Relaxed structures: amorphous SiO2/HfO2 with an oxide layer of 50% Tc and 50% Ti

Each slab has the added oxide between SiO2 below and HfO2 above. Learned potentials melted, quenched and relaxed it. DFT then relaxed only its middle, for up to 12 steps.

A slab (Hf24O118Si24Tc4Ti4), relaxed in r2SCAN:
174
Lattice="10.5 0 0 0 10.5 0 0 0 31" pbc="T T F"
O 1.498 8.148 5.343
O 9.318 9.075 5.445
O 4.139 8.991 5.473
O 6.758 9.815 5.713
O 3.448 6.298 5.763
Si 2.994 7.885 5.946
Si 0.307 8.926 6.134
O 0.81 10.486 6.237
Si 5.265 9.789 6.399
Si 8.231 9.89 6.371
O 5.073 0.924 6.573
O 8.931 0.849 6.763
O 4.364 3.748 6.804
O 0.397 2.699 7.015
Si 3.603 5.219 7.024
Si 0.012 1.104 7.126
Si 4.455 2.186 7.41
O 2.082 4.79 7.454
O 2.952 1.601 7.609
O 2.825 8.132 7.554
O 10.45 8.149 7.553
O 5.263 8.869 7.776
O 8.076 9.159 7.804
Si 1.056 3.74 8.124
O 4.382 6.175 8.132
O 8.307 6.559 8.224
Si 4.171 7.804 8.412
Si 9.045 8.014 8.382
O 0.596 0.721 8.624
O 5.297 2.321 8.809
Si 2.056 1.378 8.942
O 6.665 4.502 8.924
O 10.365 4.466 8.931
O 1.773 2.917 9.356
Si 7.648 5.72 9.454
Si 5.49 3.68 9.745
O 9.381 8.26 9.946
O 4.085 8.076 9.952
O 2.73 0.463 10.076
O 4.044 4.424 10.083
O 6.675 6.706 10.308
Si 10.35 4.712 10.536
O 8.855 5.415 10.557
O 1.365 5.329 10.733
O 6.136 3.364 11.191
Si 2.905 4.959 11.186
Si 3.994 7.847 11.537
Si 9.345 8.557 11.519
Si 2.759 0.131 11.671
O 10.212 3.613 11.724
O 3.407 6.372 11.82
O 9.355 10.165 11.796
Si 6.731 7.003 11.91
O 3.068 9.079 12.007
O 8.081 7.838 12.241
O 5.448 7.933 12.236
O 1.321 0.459 12.336
O 3.914 1.077 12.28
O 2.835 3.822 12.327
O 0.21 7.954 12.251
Si 6.515 3.959 12.665
O 6.612 5.583 12.679
Si 10.326 0.309 12.943
O 7.931 3.349 13.082
Si 9.526 3.282 13.167
Ti 3.789 2.591 13.265
O 9.89 1.739 13.516
O 5.375 3.411 13.671
Si 0.489 8.207 13.832
O 10.292 9.652 14.124
O 9.977 4.324 14.326
O 2.03 8.618 14.457
O 0.165 6.86 14.627
O 2.836 2.094 14.681
Si 0.291 5.354 15.278
O 6.03 9.891 15.277
O 1.799 4.799 15.412
O 6.733 7.298 15.828
O 3.779 7.162 16
Tc 2.236 9.1 16.202
Hf 2.384 3.116 16.289
O 4.247 4.432 16.345
Tc 6.846 8.895 16.375
O 8.478 9.317 16.392
O 4.638 1.885 16.599
O 1.242 10.413 16.598
O 3.731 9.613 16.723
O 0.646 2.344 16.826
O 10.34 5.544 16.834
Tc 4.038 5.938 17.148
O 1.555 7.865 17.19
O 7.135 1.127 17.383
Tc 5.864 2.145 17.74
O 6.45 3.766 17.891
O 5.434 6.252 18.005
O 6.107 9.048 18.021
O 2.637 5.751 18.243
Ti 0.408 6.569 18.247
Ti 0.588 1.261 18.307
O 2.76 2.951 18.282
O 9.594 7.648 18.332
O 9.76 0.191 18.533
O 5.274 2.001 19.413
O 1.532 0.234 19.687
O 0.473 2.646 19.777
O 0.574 5.255 19.785
O 1.062 7.929 19.83
Hf 9.341 9.046 19.845
Hf 2.433 3.99 19.885
O 4.2 7.755 19.883
O 7.699 7.841 19.886
O 8.054 2.645 20.003
O 4.324 10.28 20.048
O 7.69 10.309 20.023
O 4.388 4.705 20.081
O 7.998 5.06 20.076
Hf 6.013 9.008 20.122
Hf 6.302 3.89 20.245
Hf 2.686 9.065 20.39
Ti 9.503 3.779 20.546
O 2.749 2.428 21.193
Hf 4.442 1.214 21.437
Hf 7.886 1.194 21.436
Hf 0.92 1.273 21.412
Hf 4.316 6.402 21.418
Hf 7.841 6.564 21.441
Hf 0.844 6.59 21.474
O 9.599 7.688 21.515
O 9.767 10.44 21.629
O 6.106 2.446 21.678
O 6.007 7.61 21.663
O 2.47 5.158 21.771
O 9.661 2.499 21.876
O 6.146 5.138 21.88
O 9.673 5.128 21.934
O 2.609 7.678 21.869
O 6.093 10.387 21.915
O 2.572 10.436 21.962
O 0.869 1.036 23.561
O 4.354 1.029 23.555
O 7.874 1.031 23.56
O 0.871 6.285 23.555
O 4.37 6.282 23.558
O 7.852 6.284 23.56
O 4.363 3.752 23.742
O 7.859 3.758 23.748
O 0.869 9.008 23.747
O 4.367 9.005 23.75
O 0.864 3.763 23.758
O 7.871 9.008 23.757
Hf 2.617 4.876 24.039
Hf 6.109 4.878 24.043
Hf 9.612 4.873 24.041
Hf 2.618 10.126 24.041
Hf 6.117 10.119 24.039
Hf 9.621 10.127 24.047
Hf 0.865 2.29 25.144
Hf 4.361 2.289 25.136
Hf 7.862 2.292 25.138
Hf 0.869 7.542 25.138
Hf 4.366 7.538 25.142
Hf 7.865 7.537 25.144
O 2.613 0.998 25.516
O 6.112 0.998 25.503
O 9.619 0.999 25.518
O 2.619 6.248 25.51
O 6.111 6.246 25.521
O 9.614 6.248 25.507
O 2.619 3.44 25.567
O 6.109 3.438 25.567
O 9.607 3.439 25.566
O 2.616 8.69 25.568
O 6.116 8.688 25.569
O 9.621 8.688 25.57

A slab (Hf24O118Si24Tc4Ti4), relaxed in r2SCAN:
174
Lattice="10.5 0 0 0 10.5 0 0 0 31" pbc="T T F"
O 9.98 6.447 5.322
O 8.835 9.25 5.343
O 8.344 1.584 5.75
O 1.002 4.284 5.668
Si 9.176 7.733 5.961
O 4.013 0.08 6.124
O 3.7 4.014 6.086
O 8.813 4.104 6.064
O 5.351 8.254 6.117
O 2.123 1.965 6.189
Si 10.143 5.045 6.163
O 7.734 7.048 6.153
Si 8.335 0.041 6.272
O 6.27 3.27 6.334
Si 2.203 3.553 6.494
O 1.362 9.98 6.548
Si 7.845 2.907 6.585
O 6.756 10.362 6.611
O 5.545 5.747 6.704
Si 5.262 9.753 6.74
Si 2.582 0.539 6.776
Si 6.294 7.138 6.834
Si 5.084 4.227 6.902
O 10.095 8.07 7.257
O 9.394 0.018 7.527
Si 0.196 9.522 7.613
O 10.331 5.324 7.765
O 1.98 3.914 8.082
O 7.871 2.614 8.2
O 4.989 9.603 8.327
O 2.798 0.661 8.375
O 6.611 7.559 8.381
O 4.756 4.007 8.472
Si 0.583 4.335 8.812
O 10.26 2.956 8.984
O 0.914 9.46 9.061
Si 5.824 8.603 9.283
Si 8.824 2.331 9.485
Si 2.064 10.464 9.666
O 9.228 0.865 10.065
Si 4.886 4.096 10.06
O 4.767 7.747 10.135
O 0.696 5.106 10.222
O 6.799 9.413 10.263
O 5.24 2.55 10.501
O 3.067 9.668 10.635
O 1.272 0.978 10.662
O 7.894 2.849 10.737
O 3.555 4.818 10.672
O 6.065 5.001 10.804
Si 10.302 0.566 11.248
Si 3.969 8.524 11.308
Si 6.533 2.305 11.485
O 10.276 9.505 11.654
Si 0.466 5.295 11.825
Si 6.601 9.695 11.858
O 6.699 0.803 12.036
Si 3.323 5.721 12.028
O 3.123 7.341 11.972
O 10.083 6.613 12.13
O 5.089 9.21 12.271
O 10.302 3.941 12.391
Si 6.048 4.861 12.443
O 9.944 1.403 12.591
O 1.895 5.28 12.59
O 6.176 3.266 12.75
Ti 9.486 8.279 12.709
O 7.725 8.858 12.653
O 4.623 5.443 12.975
O 7.309 5.514 13.213
Si 9.956 2.775 13.424
O 8.544 3.221 14.084
O 10.033 8.648 14.352
Si 8 4.716 14.463
O 0.376 2.535 14.775
O 9.202 5.655 15.025
O 2.062 4.782 15.301
O 6.975 4.501 15.659
O 9.834 0.509 15.916
O 5.089 9.937 16.031
O 3.227 1.373 16.159
O 4.605 4.233 16.168
Hf 10.092 8.992 16.293
Tc 10.094 2.226 16.487
O 0.501 7.117 16.496
Tc 3.068 4.864 16.63
O 10.289 4.02 16.775
Ti 9.655 5.875 16.777
Tc 4.569 0.747 16.936
O 8.52 7.763 16.89
O 5.724 2.063 17.08
O 8.472 2.328 17.063
O 3.081 6.555 17.2
Hf 6.466 3.991 17.463
O 1.297 9.306 17.537
O 0.7 1.668 17.749
O 2.4 3.922 17.857
O 8.105 5.265 17.935
O 6.934 10.417 18.049
Hf 1.5 7.356 18.33
O 9.436 9.668 18.326
O 4.069 0.292 18.567
O 5.19 5.077 18.565
Hf 7.757 8.598 18.552
O 0.07 5.964 18.669
Hf 0.544 10.497 19.153
Ti 7.473 1.069 19.294
O 7.169 3.1 19.312
O 9.331 1.47 19.559
O 6.128 7.786 19.698
Hf 8.776 5.421 19.782
O 3.125 7.226 19.798
O 8.872 7.461 19.885
O 0.861 8.529 19.91
O 2.841 2.622 20.029
Hf 4.946 6.193 20.138
O 5.779 1.446 20.186
O 2.356 10.445 20.417
Ti 4.037 0.839 20.514
O 7.576 9.945 20.485
O 9.774 4.014 20.699
O 6.859 5.194 20.808
Hf 6.24 3.283 21.223
O 1.84 4.871 21.195
O 10.294 10.477 21.21
O 4.354 4.495 21.317
Hf 2.691 8.549 21.299
Hf 9.742 2.192 21.359
Hf 9.802 8.573 21.436
O 4.53 9.876 21.449
Tc 2.716 3.493 21.511
Hf 6.307 8.759 21.529
O 4.582 7.419 21.933
O 4.291 2.155 21.995
O 7.84 2.226 21.965
O 1.237 2.363 21.995
O 1.014 7.638 22.087
O 7.969 7.765 22.112
O 2.735 3.48 23.632
O 6.24 3.484 23.634
O 9.737 3.481 23.628
O 2.75 8.734 23.639
O 6.246 8.735 23.644
O 9.741 8.731 23.641
O 2.741 0.958 23.829
O 6.242 0.961 23.835
O 9.742 0.957 23.823
O 2.741 6.21 23.826
O 6.241 6.211 23.834
O 9.742 6.21 23.827
Hf 0.99 2.075 24.113
Hf 4.49 2.076 24.12
Hf 7.993 2.076 24.116
Hf 0.992 7.326 24.121
Hf 4.493 7.327 24.126
Hf 7.993 7.33 24.126
Hf 2.738 4.74 25.213
Hf 6.24 4.741 25.218
Hf 9.739 4.739 25.211
Hf 2.743 9.992 25.221
Hf 6.243 9.993 25.225
Hf 9.743 9.994 25.219
O 0.99 0.644 25.644
O 4.49 0.643 25.649
O 7.996 0.644 25.646
O 0.988 3.451 25.582
O 4.489 3.45 25.587
O 7.99 3.452 25.585
O 0.99 5.89 25.642
O 4.487 5.89 25.649
O 7.992 5.891 25.646
O 0.995 8.701 25.59
O 4.493 8.703 25.595
O 7.993 8.703 25.598

A slab (Hf24O118Si24Tc4Ti4), relaxed in r2SCAN:
174
Lattice="10.5 0 0 0 10.5 0 0 0 31" pbc="T T F"
O 6.786 10.088 5.408
O 1.712 0.873 5.537
O 9.535 0.22 5.614
O 4.285 0.281 5.602
O 4.627 8.132 5.668
O 4.343 5.45 5.915
O 7.779 2.079 5.968
O 3.583 2.873 5.96
O 2.183 6.984 5.983
Si 5.308 9.598 6.019
Si 8.001 0.454 6.146
Si 3.167 1.306 6.169
Si 0.483 0.132 6.348
O 9.868 6.897 6.293
Si 3.774 6.914 6.379
O 8.024 4.979 6.559
O 0.832 9.074 6.622
Si 4.42 4.039 6.743
Si 0.841 7.464 6.771
Si 7.532 3.424 6.891
O 5.934 3.531 6.95
Si 8.569 6.41 7.182
O 7.524 7.674 7.424
O 5.565 9.463 7.616
O 7.997 10.326 7.676
O 0.487 0.898 7.795
O 3.092 1.121 7.774
O 3.866 6.94 8.024
O 8.294 2.97 8.243
Si 7.041 9.083 8.178
O 3.903 4.361 8.257
O 1.005 6.893 8.295
Si 1.804 0.98 8.74
O 9.058 6.115 8.692
Si 3.947 5.738 9.13
Si 10.376 6.692 9.468
O 1.888 2.319 9.637
O 2.015 10.132 9.57
O 6.524 1.538 9.831
Si 8.027 2.353 9.774
O 6.919 8.939 9.769
O 5.309 5.944 10.011
O 10.351 8.181 10.143
O 2.757 5.664 10.224
O 9.308 1.477 10.321
O 4.287 9.001 10.475
O 0.053 5.66 10.688
Si 2.951 9.799 10.822
O 7.836 3.457 10.93
Si 5.853 8.992 10.982
O 3.691 0.978 11.119
Si 5.562 1.327 11.151
Si 2.379 2.183 11.165
Si 5.55 6.18 11.625
Si 0.282 8.683 11.641
Si 10.034 1.114 11.781
O 2.958 3.523 11.758
Si 2.852 5.162 11.783
O 1.929 9.031 11.795
O 5.983 10.405 11.779
O 1.177 1.408 11.857
O 6.033 7.702 11.894
O 9.943 10.009 11.924
O 5.605 2.659 12.006
O 6.644 5.219 12.22
Si 6.941 3.644 12.294
Si 0.088 5.874 12.323
O 4.171 5.841 12.39
O 10.388 7.473 12.627
O 1.641 5.594 12.698
O 9.435 1.866 13.011
O 9.604 4.897 13.057
O 7.41 3.287 13.754
Hf 9.317 3.359 14.344
O 0.957 3.507 14.447
O 0.525 9.894 14.942
O 5.519 0.118 15.118
O 2.377 1.278 15.168
O 6.262 8.005 15.184
O 8.766 5.004 15.639
Tc 1.625 2.615 15.84
O 10.082 2.281 15.963
O 9.196 7.794 16.129
Tc 5.634 9.264 16.107
O 2.888 3.732 16.267
O 1.26 7.603 16.336
Tc 0.375 9.229 16.467
O 4.026 8.842 16.679
O 4.035 6.132 16.761
Tc 8.681 6.274 16.815
O 9.55 10.07 17.214
Ti 2.873 7.297 17.34
O 7.977 2.573 17.427
O 6.694 9.587 17.448
O 7.097 6.334 17.486
O 1.621 9.855 17.504
O 1.312 2.188 17.568
O 5.296 3.222 17.714
Ti 4.052 4.465 17.792
Ti 9.538 1.922 17.865
O 9.73 5.872 18.045
O 1.943 5.886 18.197
Hf 6.698 2.551 19.048
O 10.019 3.317 19.012
O 2.922 3.857 19.234
O 4.93 5.32 19.177
O 2.871 8.013 19.243
O 5.589 0.825 19.309
O 8.168 0.919 19.288
O 0.224 0.819 19.357
O 0.379 7.989 19.438
O 5.563 7.992 19.415
O 8.071 7.925 19.471
O 2.771 0.884 19.617
O 7.552 4.408 19.566
Hf 6.747 9.665 19.678
Hf 1.484 2.5 19.751
Hf 6.706 6.288 19.798
Ti 1.48 6.503 19.79
Hf 1.509 9.718 19.802
O 5.325 2.869 20.736
O 0.028 5.862 20.747
Hf 9.186 4.209 20.848
Hf 4.29 1.045 20.91
Hf 4.116 4.456 20.918
Hf 9.404 7.884 20.923
Hf 4.215 7.958 20.94
Hf 9.374 0.914 20.977
O 2.733 6.205 21.223
O 0.045 9.66 21.233
O 5.305 9.72 21.193
O 0.121 2.641 21.278
O 8.018 9.681 21.345
O 8.03 2.556 21.369
O 2.828 2.704 21.431
O 5.354 6.212 21.36
O 8.089 6.165 21.384
O 2.753 9.504 21.392
O 3.922 0.896 23.046
O 9.171 0.894 23.044
O 3.922 4.399 23.047
O 9.173 4.395 23.043
O 3.923 7.898 23.045
O 9.172 7.894 23.044
O 1.394 0.897 23.241
O 6.643 0.895 23.239
O 1.394 4.395 23.242
O 6.644 4.395 23.241
O 1.394 7.897 23.241
O 6.643 7.895 23.239
Hf 2.506 2.646 23.53
Hf 7.756 2.645 23.526
Hf 2.507 6.148 23.53
Hf 7.757 6.145 23.526
Hf 2.508 9.647 23.529
Hf 7.756 9.646 23.526
Hf 5.17 0.894 24.631
Hf 10.421 0.894 24.63
Hf 5.171 4.395 24.631
Hf 10.419 4.395 24.63
Hf 5.17 7.894 24.63
Hf 10.419 7.894 24.629
O 3.873 2.648 25.004
O 9.122 2.648 25.001
O 9.123 6.147 25.002
O 3.873 6.152 25.006
O 3.873 9.648 25.005
O 6.316 9.644 25.049
O 9.123 9.646 25.001
O 1.065 2.644 25.054
O 6.315 2.645 25.052
O 1.063 6.145 25.052
O 6.315 6.144 25.052
O 1.065 9.646 25.053

A slab (Hf24O118Si24Tc4Ti4), relaxed in r2SCAN:
174
Lattice="10.5 0 0 0 10.5 0 0 0 31" pbc="T T F"
O 9.969 1.146 5.549
O 10.209 9.089 5.462
O 5.078 9.391 5.527
O 7.659 10.104 5.452
O 5.818 1.536 5.567
O 4.571 6.675 5.643
O 2.568 8.235 5.662
O 1.618 2.688 5.812
Si 6.171 0 6.028
O 4.926 4.071 6.014
Si 9.177 10.267 5.982
O 2.42 5.132 6.053
Si 4.148 8.184 6.116
O 7.561 3.459 6.201
Si 1.2 8.951 6.176
O 1.77 10.483 6.188
Si 0.911 1.338 6.318
Si 6.017 2.934 6.406
Si 4.015 5.354 6.431
Si 1.333 4.062 6.647
O 10.188 4.301 6.654
Si 8.727 3.839 7.291
O 0.701 8.116 7.48
O 9.097 10.41 7.622
O 6.209 0.022 7.658
O 4.386 8.223 7.739
O 0.667 1.459 7.918
O 5.759 2.565 7.977
O 4.184 5.686 8.04
O 1.819 3.884 8.168
O 8.077 5.046 8.152
O 8.884 2.545 8.264
Si 9.695 1.157 8.508
Si 5.887 1.155 8.768
Si 4.749 7.035 8.799
O 6.361 6.863 9.009
Si 0.97 7.788 9.015
O 1.415 6.236 9.227
O 2.152 8.825 9.421
Si 1.742 4.678 9.549
Si 7.338 5.635 9.457
O 4.528 0.783 9.569
O 7.038 1.286 9.911
O 9.852 0.747 10.038
O 10.271 8.107 10.062
O 6.36 4.631 10.295
O 4.1 7.421 10.269
O 0.565 3.962 10.411
O 3.11 4.451 10.391
O 8.559 5.978 10.469
Si 2.93 8.456 10.79
Si 4.241 0.69 11.168
Si 6.997 1.363 11.544
O 3.461 9.814 11.483
Si 9.842 0.679 11.646
O 3.479 2.049 11.606
Si 0.139 8.219 11.656
Si 3.358 3.664 11.793
O 1.751 7.832 11.772
Si 6.324 4.34 11.899
O 5.638 0.614 11.991
Si 0.47 3.586 11.992
O 8.302 0.649 12.141
O 6.978 2.876 12.105
Si 8.838 5.809 12.062
O 10.486 9.77 12.136
O 0.083 2.017 12.209
O 4.76 4.274 12.394
O 9.808 4.582 12.533
O 9.637 7.196 12.46
O 1.96 3.861 12.638
O 7.323 5.432 12.637
O 5.4 8.973 14.864
O 8.787 0.802 15.576
O 0.186 9.415 15.924
O 2.785 3.801 16.137
O 8.859 4.253 16.145
Tc 4.937 9.367 16.427
O 3.273 9.525 16.457
Tc 9.444 10.233 16.68
O 5.737 0.33 16.925
O 8.212 9.072 17.221
Tc 7.928 4.007 17.518
O 7.189 2.426 17.558
Tc 2.917 3.117 17.646
O 6.735 5.181 17.629
O 5.507 8.114 17.582
O 2.265 1.502 17.655
O 4.616 2.683 17.906
O 10.113 0.651 18.034
O 0.954 3.381 18.256
O 0.89 6.322 18.281
Hf 6.939 8.807 18.895
Hf 5.933 1.48 19.049
O 8.891 3.998 18.982
O 3.038 4.37 18.994
O 7.604 0.191 19.258
Ti 0.788 1.707 19.254
Ti 1.005 5.081 19.3
O 8.161 7.336 19.374
O 4.967 10.305 19.363
O 1.751 0.423 19.986
O 9.804 1.834 20.602
O 4.46 2.045 20.642
O 7.075 2.253 20.702
O 1.649 2.804 20.669
O 10.076 5.3 20.71
Hf 3.516 10.29 20.849
O 2.103 5.627 20.944
O 4.632 8.451 20.913
O 9.732 8.954 20.902
O 4.574 5.583 21.002
O 2.243 8.628 21.044
O 7.257 8.898 20.994
Hf 3.412 3.838 21.142
O 7.534 5.464 21.097
Ti 8.565 7.255 21.144
Hf 8.631 0.123 21.152
Hf 8.668 3.758 21.151
Ti 3.456 7.098 21.559
O 4.897 0.125 22.389
Hf 0.832 1.921 22.386
Hf 5.925 1.962 22.402
Hf 0.728 5.433 22.447
Hf 0.735 8.932 22.351
Hf 6.043 5.425 22.452
O 10.095 7.148 22.492
Hf 5.919 8.833 22.498
O 10.165 0.242 22.577
O 10.102 3.616 22.606
O 4.877 3.678 22.617
O 2.22 0.3 22.721
O 7.424 0.316 22.79
O 7.389 7.241 22.834
O 7.403 3.629 22.86
O 2.217 3.735 22.876
O 4.789 7.131 22.943
O 2.135 7.118 22.957
O 1.021 1.95 24.528
O 6.271 1.952 24.532
O 1.026 5.453 24.53
O 6.274 5.451 24.531
O 1.024 8.955 24.531
O 6.274 8.954 24.532
O 3.549 1.952 24.73
O 8.8 1.951 24.727
O 3.553 5.45 24.728
O 8.802 5.452 24.725
O 3.552 8.952 24.728
O 8.801 8.952 24.735
Hf 2.438 0.201 25.013
Hf 7.689 0.202 25.017
Hf 2.439 3.702 25.015
Hf 7.688 3.701 25.014
Hf 2.441 7.201 25.014
Hf 7.69 7.201 25.016
Hf 5.024 1.951 26.119
Hf 10.275 1.95 26.115
Hf 5.026 5.45 26.118
Hf 10.275 5.45 26.116
Hf 5.026 8.952 26.117
Hf 10.278 8.95 26.119
O 1.074 0.202 26.488
O 3.881 0.202 26.541
O 6.322 0.203 26.49
O 9.132 0.203 26.543
O 1.071 3.701 26.485
O 3.879 3.702 26.543
O 6.321 3.7 26.488
O 9.13 3.701 26.538
O 1.073 7.203 26.486
O 3.882 7.202 26.54
O 6.323 7.2 26.488
O 9.132 7.199 26.542

A slab (Hf24O118Si24Tc4Ti4), relaxed in r2SCAN:
174
Lattice="10.5 0 0 0 10.5 0 0 0 31" pbc="T T F"
O 7.376 3.233 5.119
O 6.539 0.26 5.527
Si 7.037 1.801 5.904
O 9.09 5.178 6.019
O 6.461 5.6 6.073
Si 7.638 4.477 6.16
O 8.537 1.467 6.432
O 4.227 7.091 6.533
O 10.352 9.984 6.489
O 5.668 2.308 6.644
O 6.605 8.215 6.592
O 0.634 2.072 6.713
O 10.481 7.232 6.747
Si 6.073 9.755 6.744
Si 5.798 6.813 6.902
O 4.453 9.65 6.881
Si 9.944 0.983 7.019
O 2.06 8.692 7.014
O 3.15 3.108 7.109
O 0.946 4.693 7.121
Si 10.15 5.696 7.145
Si 0.469 8.68 7.265
Si 3.575 8.362 7.351
Si 1.544 3.213 7.45
O 7.687 3.846 7.658
Si 4.573 2.698 7.77
O 6.627 10.364 8.16
O 5.784 6.479 8.51
O 9.738 0.863 8.619
O 9.519 5.755 8.638
O 4.537 1.378 8.726
O 5.279 3.87 8.685
O 0.088 8.867 8.847
O 3.736 7.984 8.94
O 1.504 2.949 9.038
Si 6.876 3.673 9.043
Si 5.978 0.838 9.291
O 6.969 2.122 9.543
Si 4.851 7.09 9.718
Si 10.267 10.233 9.679
O 7.556 4.71 10.103
Si 9.121 5.217 10.117
O 1.145 0.16 10.441
Si 1.04 3.566 10.419
O 9.954 3.861 10.486
O 1.78 4.972 10.504
O 5.968 7.823 10.609
O 5.714 0.102 10.679
O 3.958 6.261 10.806
O 9.091 10.008 10.757
O 9.452 6.373 11.209
O 1.521 2.517 11.534
Si 2.568 5.893 11.553
Si 1.839 0.924 11.693
O 3.418 0.676 11.827
O 1.52 7.098 11.884
Si 4.912 0.13 12.093
Si 6.055 8.082 12.203
Si 8.834 9.606 12.312
Si 10.45 7.002 12.373
O 7.435 8.847 12.517
O 4.841 9.088 12.612
O 9.978 8.519 12.728
O 2.853 5.015 12.889
O 5.945 6.676 12.984
O 1.099 0.574 13.09
O 5.827 0.984 13.116
O 8.779 0.522 13.163
O 6.358 3.595 13.345
O 8.939 3.032 13.455
Ti 7.232 1.992 13.697
O 10.384 6.013 13.651
Ti 10.358 1.697 13.823
O 0.83 3.464 13.98
Ti 6.297 5.24 14.028
Si 2.3 4.166 14.16
Ti 9.578 4.53 14.439
O 7.928 5.41 14.608
O 3.404 3.06 14.66
O 10.163 1.357 15.508
O 7.408 1.873 15.476
O 2.313 5.095 15.517
O 5.2 5.312 15.624
O 6.184 7.634 15.983
O 9.603 3.889 16.128
Hf 3.63 3.947 16.44
Hf 8.806 2.186 16.821
O 5.148 2.499 17.118
Tc 5.469 6.55 17.081
O 0.977 8.611 17.131
O 1.974 0.618 17.295
O 9.324 6.998 17.541
O 3.992 7.239 17.51
O 9.681 0.218 17.645
O 7.498 3.862 17.669
O 2.341 3.363 17.843
O 4.915 4.777 17.947
Tc 0.786 10.097 17.873
O 0.204 4.907 18.251
Tc 6.073 3.169 18.43
O 7.429 1.644 18.452
O 6.619 6.723 18.452
Si 1.145 3.666 18.819
O 0.054 2.469 18.98
Tc 9.879 6.355 18.958
O 0.919 6.98 19.56
O 5.443 2.069 19.712
O 0.933 9.923 19.668
O 8.793 5.117 19.941
O 6.201 4.4 19.999
O 8.922 7.507 20.113
O 5.63 9.643 20.139
O 8.748 10.284 20.223
Hf 6.89 0.697 20.327
O 1.68 4.268 20.265
Hf 7.057 6.432 20.419
Hf 10.121 1.333 20.639
O 8.269 2.322 20.989
O 5.167 6.642 21.045
O 1.751 1.337 21.053
O 2.975 8.075 21.331
Hf 1.609 6.56 21.484
O 4.026 2.934 21.718
Hf 5.064 4.572 21.705
Hf 5.069 8.717 21.727
Hf 1.841 9.778 21.658
Hf 8.946 4.044 21.756
O 7.13 7.945 21.841
Hf 8.897 8.965 21.752
Hf 2.079 3.123 21.894
O 0.372 8.113 21.863
O 10.494 2.805 22.017
O 7.08 0.034 22.239
O 10.396 0.021 22.248
O 7.124 5.117 22.193
O 0.04 5.414 22.227
O 3.208 5.362 22.234
O 3.666 10.313 22.28
O 1.79 4.055 23.864
O 5.284 4.056 23.863
O 8.787 4.061 23.858
O 1.784 9.307 23.861
O 5.293 9.308 23.859
O 8.783 9.309 23.861
O 8.787 1.337 24.045
O 1.786 1.331 24.061
O 5.289 1.332 24.054
O 1.789 6.581 24.056
O 5.287 6.583 24.052
O 8.786 6.584 24.054
Hf 0.034 0.219 24.345
Hf 3.536 0.219 24.344
Hf 7.039 0.216 24.343
Hf 0.036 5.47 24.344
Hf 3.538 5.466 24.348
Hf 7.036 5.468 24.343
Hf 1.787 2.804 25.448
Hf 5.289 2.801 25.445
Hf 8.787 2.803 25.44
Hf 1.787 8.053 25.444
Hf 5.288 8.053 25.443
Hf 8.786 8.053 25.445
O 0.035 4.096 25.815
O 3.536 4.095 25.822
O 7.035 4.093 25.814
O 0.032 9.346 25.816
O 3.537 9.346 25.813
O 7.036 9.345 25.819
O 0.032 1.655 25.871
O 3.538 1.654 25.871
O 7.041 1.652 25.868
O 0.037 6.905 25.87
O 3.539 6.905 25.872
O 7.035 6.902 25.871
